Relaxed point defects in MgAl4Li2Te8 (C2)

Each is one defect in a periodic cell, named by the atoms that it adds and removes. Nearby atoms may have rearranged, and its site needn't be the most stable one. Unless it was free, the lattice is the bulk crystal's, which may come from another functional.

One interstitial Al atom (Al17Li8Mg4Te32, charge +3), loosely relaxed in r2SCAN+rVV10:
61
Lattice="-8.8953 0 8.8861 -8.9034 0 -8.8787 -0.0041 -11.73 -8.8824" pbc="T T T"
Al -8.879 -11.692 -13.365
Te -11.158 -10.237 -13.433
Te -6.672 -10.394 -13.236
Al -6.789 -8.795 -11.186
Li -11.037 -8.654 -11.167
Te -8.802 -7.177 -11.215
Te -15.473 -10.148 -8.951
Te -11.23 -10.184 -8.923
Te -6.594 -10.2 -8.924
Te -2.354 -10.167 -8.901
Al -8.905 -5.997 -8.906
Te -11.004 -4.332 -8.945
Te -6.812 -4.327 -8.886
Al -2.226 -8.665 -6.754
Li -6.773 -8.682 -6.691
Al -6.587 -2.902 -6.665
Al -11.037 -8.789 -6.65
Te -13.307 -7.417 -6.586
Te -4.446 -7.296 -6.587
Te -9.01 -7.187 -6.605
Te -8.868 -1.496 -6.614
Li -15.711 -8.768 -6.52
Li -11.086 -3.046 -6.549
Te -11.18 -10.388 -4.598
Te -15.674 -4.608 -4.573
Te -6.778 -4.478 -4.618
Al -8.972 -11.686 -4.476
Al -4.473 -11.695 -4.477
Al -13.368 -5.798 -4.48
Al -4.466 -5.616 -4.491
Te -6.688 -10.235 -4.403
Te -11.063 -4.609 -4.376
Te -2.148 -4.49 -4.352
Li -10.998 -8.762 -2.432
Te -13.411 -7.431 -2.385
Te -4.488 -7.29 -2.394
Li -15.623 -3.047 -2.4
Al -11.15 -3.039 -2.357
Li -6.588 -2.929 -2.405
Te -8.999 -1.534 -2.38
Te -8.803 -7.148 -2.345
Al -2.326 -2.923 -2.297
Te -13.338 -1.458 -2.283
Te -4.385 -1.344 -2.273
Al -6.714 -8.643 -2.213
Mg -13.377 -5.852 -0.095
Te -11.033 -4.316 -0.061
Al -4.458 -0.021 -0.076
Mg -8.902 -11.683 -0.045
Al -8.918 -5.981 -0.022
Mg -4.44 -5.843 -0.001
Te -6.799 -4.327 -0.001
Al -13.358 -0.002 0.003
Mg -8.912 -0.011 -0.043
Te -4.483 -1.467 2.222
Te -13.437 -1.306 2.212
Te -9.026 -7.182 2.284
Al -6.675 -3.036 2.288
Li -11.239 -2.905 2.338
Te -8.824 -1.522 2.3
Te -8.953 -1.501 6.528

One interstitial Al atom (Al17Li8Mg4Te32, charge +2, atomic moments summing to 0.4 μB), relaxed in r2SCAN+rVV10:
61
Lattice="-8.8953 0 8.8861 -8.9034 0 -8.8787 -0.0041 -11.73 -8.8824" pbc="T T T"
Te -11.199 -10.266 -13.461
Al -8.917 -11.654 -13.362
Te -6.709 -10.343 -13.239
Li -11.036 -8.716 -11.165
Al -6.822 -8.746 -11.193
Te -8.837 -7.138 -11.206
Te -6.589 -10.185 -8.975
Te -11.021 -4.28 -8.978
Mg -8.917 -11.712 -8.926
Te -15.472 -10.195 -8.896
Te -11.25 -10.191 -8.86
Te -2.368 -10.206 -8.942
Al -8.91 -5.934 -8.911
Te -6.799 -4.283 -8.862
Al -2.232 -8.722 -6.772
Li -6.794 -8.715 -6.668
Al -11.011 -8.744 -6.644
Te -13.294 -7.382 -6.578
Te -4.449 -7.328 -6.6
Te -8.995 -7.135 -6.614
Li -11.143 -3 -6.562
Al -6.58 -2.915 -6.591
Te -8.859 -1.503 -6.587
Li -15.699 -8.749 -6.544
Te -11.122 -10.338 -4.596
Te -15.656 -4.532 -4.61
Te -6.791 -4.545 -4.585
Al -8.914 -11.652 -4.484
Al -13.369 -5.748 -4.478
Al -4.466 -5.671 -4.485
Al -13.343 -0.229 -4.467
Te -6.621 -10.282 -4.383
Te -2.14 -4.55 -4.376
Te -11.083 -4.53 -4.342
Te -4.383 -1.312 -2.542
Li -11.013 -8.749 -2.402
Te -13.433 -7.389 -2.385
Te -4.477 -7.332 -2.373
Li -15.587 -3.007 -2.391
Li -6.586 -2.913 -2.425
Al -2.35 -2.917 -2.373
Te -9.01 -1.512 -2.374
Te -8.777 -7.207 -2.343
Al -11.2 -2.984 -2.29
Al -6.693 -8.725 -2.198
Te -13.342 -1.435 -2.019
Al -4.491 -0.069 -0.297
Mg -13.376 -5.832 -0.073
Mg -8.912 -11.712 -0.044
Al -8.899 -6.003 -0.042
Mg -4.431 -5.831 -0.013
Te -11.007 -4.34 -0.041
Te -6.798 -4.332 -0.034
Al -13.348 -0.062 0.234
Te -4.495 -1.432 1.965
Al -6.631 -2.982 2.218
Te -9.036 -7.211 2.256
Li -11.229 -2.919 2.35
Te -8.819 -1.507 2.29
Te -13.438 -1.319 2.472
Te -8.965 -1.505 6.501

Te in place of one Li atom (Al16Li7Mg4Te33, charge +1), loosely relaxed in r2SCAN+rVV10:
60
Lattice="-8.8953 0 8.8861 -8.9034 0 -8.8787 -0.0041 -11.73 -8.8824" pbc="T T T"
Te -11.24 -10.403 -13.402
Al -8.985 -11.664 -13.321
Te -6.631 -10.507 -12.963
Li -11.04 -8.794 -11.222
Te -8.838 -7.18 -11.172
Al -6.774 -8.703 -11.019
Te -15.449 -10.429 -9.278
Te -11.23 -10.198 -8.856
Te -6.562 -10.235 -8.877
Al -8.899 -5.965 -8.872
Te -11.007 -4.324 -8.924
Te -6.788 -4.319 -8.881
Te -2.366 -10.203 -8.843
Mg -13.317 -5.888 -8.839
Te -16.401 -9.299 -6.585
Al -10.998 -8.759 -6.608
Al -2.292 -8.839 -6.582
Te -8.95 -7.181 -6.593
Al -6.582 -2.947 -6.622
Li -6.805 -8.794 -6.534
Te -13.242 -7.405 -6.538
Te -4.475 -7.36 -6.541
Li -11.232 -3.008 -6.483
Te -8.862 -1.57 -6.528
Te -11.174 -10.384 -4.582
Te -15.638 -4.557 -4.57
Te -6.77 -4.525 -4.57
Al -8.893 -11.585 -4.456
Al -13.333 -5.746 -4.485
Te -6.575 -10.412 -4.381
Al -4.478 -5.701 -4.447
Te -11.02 -4.607 -4.287
Te -2.192 -4.498 -4.35
Li -11.056 -8.83 -2.367
Al -6.75 -8.726 -2.425
Te -4.504 -7.346 -2.352
Li -6.592 -2.963 -2.358
Li -15.49 -2.931 -2.39
Te -13.407 -7.373 -2.344
Al -11.202 -3.003 -2.27
Al -2.318 -2.922 -2.287
Te -8.974 -1.569 -2.326
Te -13.225 -1.404 -2.324
Te -4.389 -1.356 -2.254
Te -8.848 -7.231 -2.236
Mg -13.351 -5.858 -0.005
Al -8.872 -5.948 0.004
Te -6.766 -4.354 0.046
Te -10.997 -4.342 0.034
Al -13.238 -0.211 -0.022
Al -4.446 -0.161 0.043
Mg -0.063 -0.056 0.019
Mg -8.91 -0.022 -0.008
Al -6.573 -2.938 2.292
Te -8.82 -1.522 2.34
Te -4.515 -1.367 2.332
Te -13.47 -1.295 2.317
Li -11.232 -2.855 2.383
Te -9.253 -7.032 2.453
Te -8.978 -1.517 6.517

Te in place of one Li atom (Al16Li7Mg4Te33, charge -1), loosely relaxed in r2SCAN+rVV10:
60
Lattice="-8.8953 0 8.8861 -8.9034 0 -8.8787 -0.0041 -11.73 -8.8824" pbc="T T T"
Te -7.551 -9.001 -14.332
Al -8.793 -11.212 -13.51
Te -11.312 -10.401 -13.496
Te -6.151 -10.985 -12.733
Li -11.049 -8.803 -11.306
Al -6.668 -8.959 -11.171
Te -8.738 -7.348 -11.106
Te -11.211 -10.185 -8.885
Te -15.391 -10.046 -8.918
Mg -13.32 -5.89 -8.9
Te -10.924 -4.427 -8.872
Te -6.809 -4.334 -8.879
Te -6.513 -10.218 -8.78
Te -2.357 -10.197 -8.848
Al -8.829 -6.1 -8.832
Al -6.585 -2.857 -6.664
Al -11.009 -8.781 -6.628
Al -2.316 -8.752 -6.62
Te -13.25 -7.416 -6.59
Te -4.519 -7.274 -6.582
Te -8.793 -1.385 -6.572
Li -6.785 -8.787 -6.473
Te -8.952 -7.209 -6.501
Li -11.106 -2.928 -6.528
Te -11.164 -10.432 -4.605
Te -15.663 -4.615 -4.61
Te -6.744 -4.409 -4.583
Al -8.872 -11.615 -4.49
Al -13.328 -5.764 -4.525
Al -4.469 -5.641 -4.462
Te -6.574 -10.434 -4.371
Te -11.07 -4.504 -4.32
Te -2.15 -4.483 -4.289
Te -9.066 -1.362 -2.47
Li -11.045 -8.842 -2.396
Te -13.395 -7.398 -2.399
Te -8.817 -7.263 -2.401
Te -4.516 -7.338 -2.416
Li -15.499 -2.983 -2.419
Li -6.721 -2.826 -2.365
Al -6.733 -8.828 -2.339
Al -11.248 -2.835 -2.327
Te -13.346 -1.322 -2.31
Al -2.207 -2.975 -2.184
Te -4.318 -1.528 -2.044
Al -8.933 -5.987 -0.163
Mg -13.346 -5.829 -0.092
Te -11.01 -4.295 -0.121
Al -13.368 -0.049 -0.053
Mg -8.867 -0.005 -0.055
Mg -8.797 -11.595 -0.015
Te -6.798 -4.381 -0.036
Al -4.426 -0.155 0.15
Te -9.338 -6.941 2.212
Al -6.583 -3.006 2.239
Te -13.385 -1.344 2.202
Li -11.185 -2.96 2.324
Te -8.81 -1.545 2.296
Te -4.509 -1.459 2.383
Te -8.919 -1.472 6.551

Te in place of one Li atom (Al16Li7Mg4Te33, charge -3), loosely relaxed in r2SCAN+rVV10:
60
Lattice="-8.8953 0 8.8861 -8.9034 0 -8.8787 -0.0041 -11.73 -8.8824" pbc="T T T"
Al -8.682 -10.938 -13.942
Te -11.162 -10.261 -13.419
Te -6.321 -10.535 -12.924
Li -10.976 -8.826 -11.172
Te -8.781 -7.208 -11.197
Al -6.724 -8.828 -11.083
Te -15.027 -10.525 -9.045
Te -11.095 -10.368 -8.871
Al -8.887 -6.046 -8.88
Te -6.793 -4.388 -8.85
Te -6.696 -10.164 -8.759
Mg -13.336 -5.971 -8.779
Te -2.547 -10.107 -8.742
Te -11.001 -4.392 -8.742
Te -17.244 -9.121 -6.949
Al -11.096 -8.901 -6.647
Te -9.027 -7.32 -6.623
Al -6.564 -2.926 -6.632
Te -8.758 -1.461 -6.599
Al -1.937 -8.501 -6.493
Te -13.4 -7.6 -6.524
Te -4.463 -7.282 -6.469
Li -11.137 -2.845 -6.475
Li -6.761 -8.749 -6.424
Te -11.192 -10.452 -4.556
Al -13.251 -5.848 -4.508
Te -10.934 -4.685 -4.521
Te -15.505 -4.564 -4.546
Te -6.828 -4.471 -4.538
Al -8.916 -11.673 -4.402
Te -6.623 -10.454 -4.352
Al -4.543 -5.669 -4.355
Te -2.361 -4.314 -3.994
Al -11.071 -2.938 -2.601
Te -8.99 -1.376 -2.578
Te -13.216 -1.503 -2.544
Li -6.712 -2.835 -2.351
Li -11.074 -8.905 -2.286
Te -4.484 -7.399 -2.317
Te -13.377 -7.349 -2.277
Li -15.542 -2.92 -2.34
Al -6.619 -8.989 -2.201
Te -8.731 -7.449 -2.077
Te -4.449 -1.302 -2.135
Al -2.378 -2.783 -1.944
Te -10.934 -4.254 -0.377
Al -13.063 -0.447 -0.217
Mg -8.828 -0.244 -0.086
Te -6.716 -4.349 -0.003
Al -8.894 -5.937 0.057
Mg -13.227 -5.782 0.051
Al -4.56 -0.007 0.093
Mg -8.844 -11.295 0.194
Te -13.208 -1.639 2.12
Li -10.992 -3.443 2.291
Al -6.532 -2.985 2.277
Te -4.521 -1.361 2.318
Te -8.826 -1.639 2.384
Te -9.691 -6.018 2.49
Te -9.003 -1.376 6.733

Te in place of one Li atom (Al16Li7Mg4Te33, charge +2, atomic moments summing to 0.6 μB), loosely relaxed in r2SCAN+rVV10:
60
Lattice="-8.8953 0 8.8861 -8.9034 0 -8.8787 -0.0041 -11.73 -8.8824" pbc="T T T"
Te -11.2 -10.394 -13.404
Al -8.964 -11.674 -13.275
Te -6.598 -10.486 -12.906
Li -11.019 -8.769 -11.239
Te -8.827 -7.159 -11.16
Al -6.769 -8.682 -10.963
Te -15.412 -10.355 -9.25
Te -11.215 -10.222 -8.897
Te -2.337 -10.191 -8.854
Al -8.914 -5.949 -8.864
Te -11.009 -4.294 -8.898
Te -6.793 -4.319 -8.867
Te -6.549 -10.217 -8.834
Al -10.971 -8.887 -6.627
Al -2.249 -8.847 -6.592
Te -13.18 -7.35 -6.556
Te -9.036 -7.169 -6.572
Al -6.57 -2.924 -6.625
Te -16.086 -9.09 -6.52
Li -6.799 -8.751 -6.494
Te -4.416 -7.348 -6.546
Li -11.195 -2.935 -6.477
Te -8.815 -1.483 -6.543
Te -11.18 -10.43 -4.567
Te -15.663 -4.564 -4.584
Te -6.775 -4.527 -4.595
Al -8.871 -11.597 -4.456
Al -4.467 -5.675 -4.461
Te -6.561 -10.411 -4.366
Al -13.36 -5.707 -4.41
Te -11.031 -4.584 -4.307
Te -2.178 -4.486 -4.338
Li -11.028 -8.824 -2.384
Al -6.748 -8.697 -2.441
Te -4.491 -7.344 -2.385
Li -15.473 -2.956 -2.389
Li -6.554 -2.974 -2.383
Te -13.389 -7.379 -2.33
Te -8.845 -7.203 -2.259
Al -11.199 -2.987 -2.273
Al -2.307 -2.905 -2.277
Te -8.942 -1.579 -2.32
Te -13.228 -1.396 -2.343
Te -4.376 -1.334 -2.245
Mg -4.426 -5.841 -0.052
Al -8.869 -5.915 -0.029
Mg -13.343 -5.836 -0.004
Te -10.995 -4.318 0.032
Te -6.762 -4.328 0.037
Al -13.233 -0.225 -0.035
Mg -8.875 -0.03 0.002
Mg -0.033 -0.036 -0.036
Al -4.43 -0.147 0.059
Al -6.555 -2.922 2.29
Te -8.81 -1.525 2.344
Te -13.458 -1.274 2.314
Te -9.188 -7.016 2.431
Li -11.229 -2.842 2.396
Te -4.504 -1.346 2.35
Te -8.945 -1.529 6.512

Te in place of one Li atom (Al16Li7Mg4Te33, charge -2, atomic moments summing to 0.5 μB), loosely relaxed in r2SCAN+rVV10:
60
Lattice="-8.8953 0 8.8861 -8.9034 0 -8.8787 -0.0041 -11.73 -8.8824" pbc="T T T"
Al -8.605 -10.836 -14.031
Te -11.09 -10.296 -13.479
Te -6.312 -10.515 -12.921
Li -10.991 -8.827 -11.217
Te -8.785 -7.219 -11.153
Al -6.725 -8.825 -11.06
Te -15.109 -10.541 -9.083
Te -11.119 -10.317 -8.868
Te -6.655 -10.188 -8.761
Te -2.519 -10.172 -8.849
Mg -13.34 -5.957 -8.776
Al -8.897 -6.035 -8.845
Te -11.006 -4.375 -8.752
Te -6.815 -4.353 -8.836
Te -17.133 -9.054 -7.086
Al -11.094 -8.866 -6.629
Al -2.034 -8.654 -6.63
Te -9.028 -7.284 -6.578
Al -6.561 -2.898 -6.62
Te -8.745 -1.4 -6.593
Te -13.398 -7.569 -6.512
Te -4.475 -7.337 -6.509
Li -6.795 -8.768 -6.435
Li -11.104 -2.855 -6.419
Te -11.189 -10.436 -4.55
Te -6.804 -4.483 -4.555
Al -13.277 -5.822 -4.49
Te -15.538 -4.539 -4.529
Al -8.908 -11.642 -4.412
Al -4.531 -5.711 -4.399
Te -10.95 -4.677 -4.412
Te -6.612 -10.434 -4.335
Te -2.304 -4.409 -4.077
Al -11.065 -2.946 -2.466
Te -13.195 -1.487 -2.475
Te -8.985 -1.417 -2.525
Li -11.071 -8.829 -2.345
Te -4.491 -7.393 -2.318
Te -13.392 -7.34 -2.275
Li -15.508 -2.915 -2.328
Li -6.718 -2.876 -2.346
Al -6.656 -8.932 -2.215
Te -4.44 -1.367 -2.17
Te -8.752 -7.377 -2.084
Al -2.364 -2.852 -2.022
Te -10.979 -4.266 -0.198
Al -13.067 -0.404 -0.155
Mg -8.839 -0.202 -0.091
Mg -13.302 -5.795 0.048
Te -6.739 -4.351 0.038
Mg -8.877 -11.441 0.06
Al -8.913 -5.916 0.079
Al -4.555 -0.081 0.069
Te -13.26 -1.519 2.201
Al -6.528 -2.96 2.299
Te -4.499 -1.36 2.331
Li -11.057 -3.21 2.362
Te -8.807 -1.589 2.374
Te -9.547 -6.342 2.563
Te -8.995 -1.449 6.653

Te in place of one Mg atom (Al16Li8Mg3Te33, charge +2), loosely relaxed in r2SCAN+rVV10:
60
Lattice="-8.8953 0 8.8861 -8.9034 0 -8.8787 -0.0041 -11.73 -8.8824" pbc="T T T"
Te -11.242 -10.41 -13.464
Al -8.919 -11.504 -13.219
Te -6.593 -10.403 -13.165
Li -11.03 -8.805 -11.264
Te -8.822 -7.216 -11.174
Al -6.764 -8.78 -11.14
Mg -8.882 -11.726 -8.892
Te -11.247 -10.204 -8.872
Te -6.529 -10.184 -8.886
Te -15.293 -10.056 -8.886
Te -2.465 -10.127 -8.874
Al -8.906 -6.035 -8.873
Te -11.002 -4.345 -8.881
Te -6.819 -4.342 -8.871
Al -11.039 -8.791 -6.624
Te -4.391 -7.371 -6.566
Te -8.987 -7.221 -6.572
Al -6.529 -3.004 -6.619
Li -6.764 -8.799 -6.485
Al -2.116 -8.727 -6.539
Te -13.288 -7.374 -6.548
Li -11.333 -2.986 -6.511
Li -15.67 -8.748 -6.408
Te -8.878 -1.632 -6.337
Te -11.233 -10.405 -4.595
Te -15.657 -4.553 -4.573
Te -6.76 -4.561 -4.561
Al -8.911 -11.511 -4.549
Al -4.447 -5.722 -4.454
Al -13.342 -5.718 -4.447
Te -6.588 -10.416 -4.287
Te -2.131 -4.565 -4.301
Te -11.031 -4.54 -4.311
Li -11.026 -8.756 -2.463
Te -4.5 -7.375 -2.353
Li -15.398 -2.986 -2.372
Li -6.571 -2.937 -2.378
Al -6.784 -8.716 -2.344
Te -13.409 -7.368 -2.339
Te -8.84 -7.175 -2.292
Al -2.403 -3.009 -2.253
Al -11.215 -2.944 -2.269
Te -8.955 -1.527 -2.346
Te -13.253 -1.335 -2.309
Te -4.361 -1.327 -2.327
Al -8.902 -5.97 0.007
Mg -4.458 -5.853 -0.004
Mg -13.34 -5.832 -0.014
Te -11.001 -4.312 -0.007
Te -6.797 -4.325 0.013
Al -13.26 -0.213 0.012
Al -4.543 -0.237 0.002
Te -17.774 -0.027 0.006
Te -8.963 -7.176 2.309
Al -6.594 -2.949 2.271
Te -8.845 -1.523 2.327
Te -13.463 -1.323 2.337
Te -4.562 -1.332 2.331
Li -11.234 -2.929 2.398
Te -8.975 -1.644 6.322

Te in place of one Mg atom (Al16Li8Mg3Te33, charge +1, atomic moments summing to 0.6 μB), loosely relaxed in r2SCAN+rVV10:
60
Lattice="-8.8953 0 8.8861 -8.9034 0 -8.8787 -0.0041 -11.73 -8.8824" pbc="T T T"
Te -11.249 -10.396 -13.449
Al -8.938 -11.503 -13.198
Te -6.619 -10.378 -13.146
Li -11.025 -8.781 -11.269
Te -8.822 -7.181 -11.166
Al -6.769 -8.758 -11.117
Mg -8.849 -11.715 -8.9
Te -11.192 -10.186 -8.876
Te -6.534 -10.165 -8.878
Te -2.35 -10.241 -8.873
Te -15.244 -10.006 -8.874
Al -8.921 -5.992 -8.869
Te -11.02 -4.307 -8.893
Te -6.832 -4.312 -8.851
Al -11.032 -8.773 -6.63
Al -2.136 -8.819 -6.629
Te -13.289 -7.368 -6.56
Te -4.391 -7.398 -6.577
Te -8.999 -7.177 -6.566
Al -6.563 -2.981 -6.574
Li -6.782 -8.772 -6.491
Li -11.333 -2.94 -6.512
Li -15.696 -8.722 -6.388
Te -8.878 -1.622 -6.271
Al -8.943 -11.533 -4.568
Te -11.244 -10.382 -4.606
Te -15.652 -4.558 -4.581
Al -4.445 -5.758 -4.47
Al -13.344 -5.722 -4.451
Te -6.742 -4.58 -4.549
Te -6.624 -10.409 -4.301
Te -2.16 -4.561 -4.303
Te -11.054 -4.511 -4.314
Li -11.031 -8.839 -2.377
Te -4.516 -7.387 -2.352
Li -15.455 -2.968 -2.385
Li -6.584 -2.951 -2.369
Al -6.809 -8.724 -2.346
Te -13.399 -7.37 -2.343
Te -8.87 -7.188 -2.293
Al -2.426 -2.967 -2.279
Al -11.237 -2.929 -2.26
Te -8.967 -1.529 -2.322
Te -13.28 -1.327 -2.282
Te -4.406 -1.318 -2.297
Al -8.925 -5.989 0.009
Mg -13.368 -5.842 -0.009
Mg -4.461 -5.841 -0.015
Te -11.026 -4.321 -0.011
Te -6.815 -4.346 0.013
Te -17.272 -0.346 -0.013
Al -13.241 -0.149 0.017
Al -4.468 -0.149 0.02
Te -9.015 -7.199 2.298
Al -6.604 -2.948 2.261
Te -8.859 -1.523 2.286
Te -13.478 -1.304 2.327
Te -4.588 -1.324 2.324
Li -11.256 -2.924 2.394
Te -9.008 -1.671 6.222

Te in place of one Al atom (Al15Li8Mg4Te33, charge +3), relaxed in r2SCAN+rVV10:
60
Lattice="-8.8953 0 8.8861 -8.9034 0 -8.8787 -0.0041 -11.73 -8.8824" pbc="T T T"
Te -6.23 -10.861 -13.477
Te -10.966 -10.411 -13.434
Te -9.204 -6.693 -11.513
Li -11.048 -8.795 -11.253
Te -6.89 -8.818 -11.225
Al -9.038 -5.831 -8.967
Te -6.46 -10.365 -8.887
Te -15.522 -10.158 -8.864
Te -2.265 -10.217 -8.91
Te -6.8 -4.343 -8.932
Mg -8.862 -0.073 -8.88
Te -11.247 -10.165 -8.849
Mg -4.462 -5.86 -8.82
Te -11.117 -4.237 -8.704
Te -8.918 -7.23 -6.797
Al -2.032 -8.855 -6.635
Al -11.015 -8.74 -6.622
Te -13.298 -7.359 -6.585
Al -6.691 -3.038 -6.634
Te -8.945 -1.681 -6.583
Li -15.636 -8.83 -6.484
Li -6.72 -8.795 -6.491
Te -4.305 -7.465 -6.545
Li -11.409 -2.878 -6.261
Te -11.211 -10.348 -4.593
Al -13.449 -5.63 -4.599
Te -6.65 -4.595 -4.561
Te -15.688 -4.409 -4.626
Al -8.76 -0.033 -4.545
Al -8.926 -11.55 -4.437
Al -4.44 -5.921 -4.397
Te -6.642 -10.367 -4.269
Te -11.103 -4.647 -4.132
Te -2.053 -4.733 -4.03
Li -10.967 -8.813 -2.392
Te -13.388 -7.283 -2.433
Li -6.55 -2.985 -2.372
Li -15.423 -2.881 -2.396
Te -8.922 -1.576 -2.371
Te -4.296 -1.431 -2.352
Te -4.547 -7.484 -2.297
Te -8.848 -7.121 -2.257
Al -6.865 -8.78 -2.238
Al -11.237 -2.91 -2.16
Te -13.252 -1.288 -2.222
Al -2.233 -2.927 -2.083
Al -4.251 -0.228 -0.08
Mg -8.966 -0.045 -0.052
Mg -4.504 -5.848 -0.046
Te -6.812 -4.295 0.013
Al -13.399 -0.003 0.017
Al -8.903 -5.957 0.063
Te -11.039 -4.295 0.105
Al -6.622 -2.838 2.2
Te -8.933 -7.214 2.332
Te -8.883 -1.457 2.337
Te -4.646 -1.141 2.31
Te -13.667 -1.196 2.417
Li -11.185 -2.885 2.522
Te -8.919 -1.524 6.519

Te in place of one Al atom (Al15Li8Mg4Te33, charge +2, atomic moments summing to 0.6 μB), relaxed in r2SCAN+rVV10:
60
Lattice="-8.8953 0 8.8861 -8.9034 0 -8.8787 -0.0041 -11.73 -8.8824" pbc="T T T"
Al -8.859 -11.682 -13.388
Te -6.395 -10.668 -13.365
Te -11.09 -10.386 -13.441
Te -9.058 -6.863 -11.434
Li -11.057 -8.802 -11.245
Te -6.831 -8.778 -11.126
Al -8.97 -5.901 -8.951
Te -15.491 -10.174 -8.884
Te -11.256 -10.201 -8.864
Te -2.339 -10.22 -8.873
Te -6.8 -4.331 -8.912
Te -11.063 -4.283 -8.827
Te -6.532 -10.432 -8.695
Te -8.953 -7.221 -6.729
Al -11.022 -8.776 -6.637
Al -2.095 -8.815 -6.63
Te -13.285 -7.366 -6.578
Te -4.349 -7.401 -6.556
Al -6.655 -2.984 -6.628
Te -8.904 -1.591 -6.58
Li -15.655 -8.787 -6.516
Li -6.739 -8.759 -6.446
Li -11.29 -2.94 -6.415
Te -11.199 -10.378 -4.6
Al -13.363 -5.625 -4.584
Te -6.72 -4.562 -4.57
Te -15.657 -4.486 -4.595
Al -8.909 -11.576 -4.441
Al -4.455 -5.805 -4.427
Te -6.619 -10.39 -4.286
Te -11.024 -4.585 -4.223
Te -2.114 -4.625 -4.184
Li -10.96 -8.872 -2.379
Te -13.246 -7.223 -2.417
Li -6.57 -2.964 -2.374
Li -15.461 -2.898 -2.395
Te -8.94 -1.54 -2.369
Al -6.818 -8.791 -2.256
Te -4.537 -7.427 -2.341
Te -8.839 -7.172 -2.274
Te -4.348 -1.382 -2.286
Te -13.265 -1.319 -2.255
Al -11.226 -2.91 -2.218
Al -2.284 -2.921 -2.196
Al -8.904 -5.974 0.029
Mg -4.477 -5.86 -0.044
Mg -13.33 -5.806 0.049
Te -6.803 -4.322 0.009
Al -4.332 -0.245 0.029
Al -13.389 -0.077 0.016
Mg -8.98 -0.087 -0.001
Mg -17.789 -0.014 -0.006
Te -11 -4.279 0.051
Al -6.611 -2.907 2.235
Te -8.965 -7.208 2.309
Te -8.872 -1.523 2.368
Te -4.575 -1.3 2.382
Te -13.587 -1.245 2.378
Li -11.25 -2.895 2.487
Te -8.945 -1.513 6.531

Li in place of one Te atom (Al16Li9Mg4Te31, charge +1), relaxed in r2SCAN+rVV10:
60
Lattice="-8.8953 0 8.8861 -8.9034 0 -8.8787 -0.0041 -11.73 -8.8824" pbc="T T T"
Te -11.083 -10.294 -13.345
Al -8.862 -11.662 -13.24
Te -6.588 -10.446 -13.163
Al -6.728 -8.831 -11.129
Li -11.012 -8.737 -11.106
Te -8.768 -7.237 -11.142
Te -15.198 -10.532 -9.058
Mg -8.817 -11.664 -8.855
Te -6.469 -10.199 -8.861
Al -8.884 -6.015 -8.867
Te -10.987 -4.367 -8.881
Te -11.207 -10.263 -8.839
Te -2.303 -10.275 -8.825
Mg -13.363 -5.858 -8.838
Mg -4.432 -5.881 -8.836
Te -6.767 -4.331 -8.829
Li -15.544 -9.004 -6.643
Al -11.07 -8.801 -6.596
Al -2.128 -8.805 -6.629
Li -6.791 -8.703 -6.553
Al -6.525 -2.948 -6.565
Te -4.369 -7.403 -6.496
Te -13.292 -7.326 -6.464
Te -9.035 -7.172 -6.549
Te -8.804 -1.544 -6.48
Li -11.076 -3.092 -6.421
Te -11.238 -10.392 -4.547
Te -15.799 -4.561 -4.548
Te -6.741 -4.557 -4.542
Al -8.982 -11.632 -4.438
Te -6.727 -10.322 -4.359
Al -4.446 -5.745 -4.389
Al -13.465 -5.679 -4.331
Te -2.119 -4.63 -4.246
Te -11.45 -4.1 -3.925
Li -15.653 -3.023 -2.36
Li -11.016 -8.828 -2.33
Te -13.394 -7.393 -2.302
Te -4.518 -7.403 -2.292
Te -8.801 -7.256 -2.269
Al -2.339 -2.986 -2.253
Li -6.671 -2.935 -2.344
Te -4.387 -1.398 -2.34
Al -6.743 -8.847 -2.18
Te -9.094 -1.513 -2.239
Al -11.582 -2.497 -1.78
Al -12.98 -0.582 -0.221
Al -4.417 -0.161 -0.071
Al -8.931 -6.021 0.014
Te -6.834 -4.368 0.029
Te -11.025 -4.331 0.143
Mg -17.704 -0.026 0.05
Te -4.467 -1.588 2.124
Te -8.892 -7.351 2.257
Al -6.663 -3 2.28
Te -8.844 -1.506 2.339
Te -13.377 -1.364 2.262
Li -11.205 -2.978 2.522
Li -4.444 -0.08 4.369
Te -9.011 -1.508 6.559

Li in place of one Te atom (Al16Li9Mg4Te31, charge +3), relaxed in r2SCAN+rVV10:
60
Lattice="-8.8953 0 8.8861 -8.9034 0 -8.8787 -0.0041 -11.73 -8.8824" pbc="T T T"
Te -11.06 -10.264 -13.507
Al -8.853 -11.59 -13.435
Te -6.53 -10.419 -13.205
Al -6.888 -8.371 -11.741
Li -11.099 -8.752 -11.298
Te -8.991 -7.076 -11.331
Te -15.471 -10.201 -9.018
Te -11.361 -10.181 -8.99
Al -8.89 -5.99 -8.96
Te -10.996 -4.344 -9.003
Te -2.316 -10.204 -8.941
Te -6.809 -4.345 -8.945
Te -8.69 -7.657 -7.002
Al -10.979 -8.836 -6.711
Al -2.163 -8.701 -6.717
Te -4.509 -7.525 -6.679
Al -6.601 -2.917 -6.743
Li -15.598 -8.82 -6.624
Te -13.204 -7.385 -6.638
Li -11.152 -2.939 -6.637
Te -8.839 -1.488 -6.639
Te -11.251 -10.466 -4.718
Li -8.809 -6.124 -4.722
Te -15.637 -4.58 -4.68
Te -6.817 -10.11 -4.589
Al -13.34 -5.75 -4.56
Al -4.436 -5.831 -4.63
Te -6.647 -4.442 -4.633
Al -8.929 -11.578 -4.502
Te -2.168 -4.575 -4.499
Te -11.075 -4.488 -4.451
Li -4.545 -11.559 -4.407
Li -11.163 -8.931 -2.52
Te -4.558 -7.371 -2.459
Li -15.532 -3.035 -2.468
Te -8.909 -1.522 -2.455
Al -6.772 -8.806 -2.369
Te -13.439 -7.335 -2.405
Al -2.247 -3.019 -2.435
Li -6.528 -2.93 -2.398
Te -4.296 -1.371 -2.377
Al -11.14 -2.975 -2.343
Te -13.292 -1.511 -2.256
Te -8.932 -7.36 -2.229
Mg -4.418 -5.892 -0.108
Te -6.78 -4.388 -0.115
Te -10.995 -4.331 -0.088
Al -8.91 -5.983 -0.032
Mg -13.359 -5.848 0.002
Al -3.895 -0.51 -0.036
Mg -9.365 -0.287 -0.049
Al -13.412 -0.127 -0.04
Al -6.633 -3.051 2.128
Te -8.948 -7.225 2.227
Te -4.555 -1.442 2.221
Te -13.462 -1.332 2.242
Li -11.219 -2.884 2.293
Te -8.785 -1.525 2.292
Te -8.924 -1.542 6.424
Mg -8.849 -0.014 8.75
